Relaxed surfaces of NdBN2 (P21)

Miller indices refer to the conventional cell with roughly a = 3.6 Å, b = 4.4 Å, c = 6.4 Å, beta = 100.1°. A slab's termination, or an adsorbate's site, needn't be the most stable one. Unless it was free, the lattice is the bulk crystal's, which may come from another functional.

A (100) slab (6 B, 12 N and 6 Nd atoms), relaxed in r2SCAN+rVV10:
24
Lattice="4.3253 0 0 0 6.4735 0 0 0 25.5772" pbc="T T F"
B 4.009 0.952 7.989
N 0.498 6.369 7.991
N 3.427 2.094 8.409
Nd 3.573 4.492 8.661
Nd 1.484 1.516 9.8
N 1.017 3.905 10.231
N 2.775 5.644 10.548
B 1.4 5.216 10.739
B 3.577 0.137 11.317
N 0.62 6.179 11.509
N 3.168 1.436 11.803
Nd 3.528 3.771 12.137
Nd 1.365 0.974 13.44
N 1.006 3.309 13.774
N 2.782 5.04 14.068
B 1.415 4.608 14.26
B 3.562 6.003 14.838
N 0.612 5.575 15.029
N 3.18 0.84 15.346
Nd 3.647 3.229 15.777
Nd 1.41 0.253 16.916
N 1.264 2.651 17.168
B 1.846 3.794 17.588
N 2.661 4.85 17.586

A (10-1) slab (8 B, 16 N and 8 Nd atoms), relaxed in r2SCAN+rVV10:
32
Lattice="4.3253 0 0 0 6.8751 0 0 0 28.1406" pbc="T T F"
Nd 3.452 4.105 7.969
N 2.892 6.295 8.74
N 3.372 2.045 8.893
B 3.713 0.628 8.985
N 1.13 4.59 9.075
B 1.504 6.038 9.066
N 0.69 0.256 9.548
Nd 1.371 2.396 10.29
Nd 3.572 5.662 11.15
N 3.234 3.438 12.004
N 2.803 0.844 12.131
B 3.601 2.067 12.289
B 1.436 0.571 12.533
N 0.639 1.782 12.709
N 1.067 6.066 12.789
Nd 1.407 3.865 13.675
Nd 3.57 0.101 14.466
N 2.801 2.184 15.432
N 3.23 4.776 15.352
B 3.599 3.396 15.608
B 1.438 1.9 15.852
N 0.64 3.122 16.01
N 1.071 0.528 16.136
Nd 1.41 5.179 16.991
Nd 3.533 1.57 17.851
N 2.853 3.71 18.593
B 3.666 4.803 19.075
N 3.292 6.251 19.066
N 1.209 1.922 19.247
B 1.551 3.338 19.156
N 0.73 4.546 19.401
Nd 1.289 6.736 20.172

A (001) slab (6 B, 12 N and 6 Nd atoms), relaxed in r2SCAN+rVV10:
24
Lattice="3.5802 0 0 0 4.3253 0 0 0 32.5352" pbc="T T F"
N 2.049 1.016 7.8
Nd 0.315 3.691 8.024
B 2.319 1.455 9.139
N 2.007 2.82 9.58
N 3.009 0.652 10.184
B 2.672 3.621 10.616
Nd 1.127 1.423 11.776
N 2.912 3.256 11.996
N 1.119 1.099 14.15
Nd 2.902 3.583 14.367
B 1.34 1.466 15.532
N 1.037 2.83 15.939
N 1.957 0.667 16.596
B 1.654 3.629 17.003
Nd 0.093 1.42 18.168
N 1.875 3.261 18.385
N 0.083 1.093 20.539
Nd 1.868 3.586 20.759
B 0.322 1.458 21.919
N 3.566 2.815 22.351
N 0.988 0.657 22.956
B 0.676 3.617 23.397
Nd 2.68 1.529 24.511
N 0.946 3.179 24.735

A (110) slab (16 B, 32 N and 16 Nd atoms), relaxed in r2SCAN+rVV10 with the first 28 atoms held:
64
Lattice="6.4735 0 0 -1.152 11.1704 0 0 0 26.466" pbc="T T F"
B 6.023 1.834 11.604
B 5.447 7.42 11.604
N 0.879 2.396 11.711
N 0.303 7.981 11.711
Nd 0.374 4.924 11.896
Nd -0.202 10.509 11.896
N 2.715 5.408 11.98
N 2.139 10.994 11.98
Nd 3.22 2.381 12.203
Nd 2.644 7.967 12.203
N 5.573 0.927 12.649
B 4.044 5.401 12.552
N 4.997 6.512 12.649
B 3.468 10.986 12.552
N 4.494 4.197 13.233
N 3.918 9.782 13.233
B 5.447 4.07 14.341
B 4.871 9.655 14.341
N 0.303 4.632 14.448
N -0.273 10.217 14.448
Nd 0.374 1.574 14.633
Nd -0.202 7.159 14.633
N 2.715 2.059 14.716
N 2.139 7.644 14.716
Nd 2.644 4.617 14.939
Nd 2.068 10.202 14.939
B 4.044 2.051 15.288
B 3.468 7.637 15.288
N 5.912 0.583 8.168
N 0.9 5.957 8.965
B -0.953 10.873 8.956
Nd 0.857 2.197 9.137
B -0.129 5.141 9.082
Nd 0.415 8.394 9.271
N 0.469 11.07 9.336
Nd 3.979 0.049 9.467
N 3.099 3.188 9.527
N 5.391 4.313 9.477
Nd 3.17 5.647 9.552
N 2.633 8.658 9.606
B 4.491 3.15 9.773
B 4.029 8.666 9.87
N 4.948 9.787 9.86
N 4.57 7.423 10.447
N 5.054 2.076 10.562
N 5.006 3.154 15.381
N 4.414 8.76 15.391
N 3.9 6.446 15.984
N 4.422 0.856 16.076
B 5.462 0.694 17.132
N 0.284 1.272 17.143
N -0.317 6.991 17.145
B 4.83 6.366 17.157
Nd -0.713 9.445 17.222
Nd 6.033 3.794 17.503
N 2.046 4.355 17.464
N 1.666 9.523 17.491
Nd 2.642 1.689 17.583
Nd 2.037 6.758 17.569
B 2.786 10.111 17.873
B 3.41 4.339 18.134
N 3.932 10.774 18.124
N 4.3 5.551 18.216
N 4.03 3.111 18.547
